Crystal record: NaZnHI2 (Pmmm)

This crystal was modelled from NaZnHCl2 (Pmmm; itself a randomly generated crystal) by replacing Cl by I.

Method
We optimised the atoms and lattice with plane-wave PBEsol in Quantum ESPRESSO, keeping the symmetry. We then ran the hybrid HSE06@PBE (GPAW) and PBEsol+D3(BJ)+U (VASP; U = 7.5 eV on Zn d) on the result. For comparison we relaxed it with the machine-learned potential SevenNet-0.

Computing times, on virtual CPUs of a shared server
Method | k-points | One run
PBEsol (Quantum ESPRESSO) | 8×7×4 | 2.3 min on 2 CPUs
PBEsol+D3(BJ)+U (VASP) | 8×7×4 | not given
mBJ (VASP) | 8×7×4 | not given
HSE06@PBE (GPAW) | 4×4×2 | not given
SevenNet-0 | n/a | under 1 s on 1 CPU
One run is the wall time to compute the 5-atom cell from scratch, at fixed geometry with those k-points, plus any analysis of its bands, orbitals and charges, which differs between methods.

A machine-learned potential finds that this structure, once disturbed, distorts and gains at least 159 meV per atom. Spin-orbit coupling is left out of the properties listed below, though the crystal holds I. The formation energy's elemental references include the I2 molecule.

Structure
Orthorhombic, Pmmm (No. 47), with a = 3.701 Å, b = 4.025 Å, c = 7.959 Å
H 1e (0, 1/2, 0)
Na 1g (0, 1/2, 1/2)
I 2s (1/2, 0, 0.256)
Zn 1f (1/2, 1/2, 0)

Zn has 2 H at 1.85 and 4 I at 2.87 Å.

Stability
At 0 K, SevenNet-0 finds it unstable, with imaginary vibration at the zone centre (down to 64i cm⁻¹).

Properties
Method | Band gap (eV) | Formation energy (eV/atom) | Volume per atom (Å³)
PBEsol | 0.41 | −0.591 | 23.71
HSE06@PBE | 1.19 | n/a | n/a
PBEsol+D3(BJ)+U | 0.52 | n/a | n/a
SevenNet-0 | n/a | −0.537 | 24.74

In PBEsol the gap is indirect; the valence edge is mainly I p; the conduction edge is mainly Zn s. mBJ in the program VASP disagrees on the band gap, giving 1.79 eV. Local-orbital LDA in the program SIESTA disagrees on the formation energy, giving −0.787 eV/atom.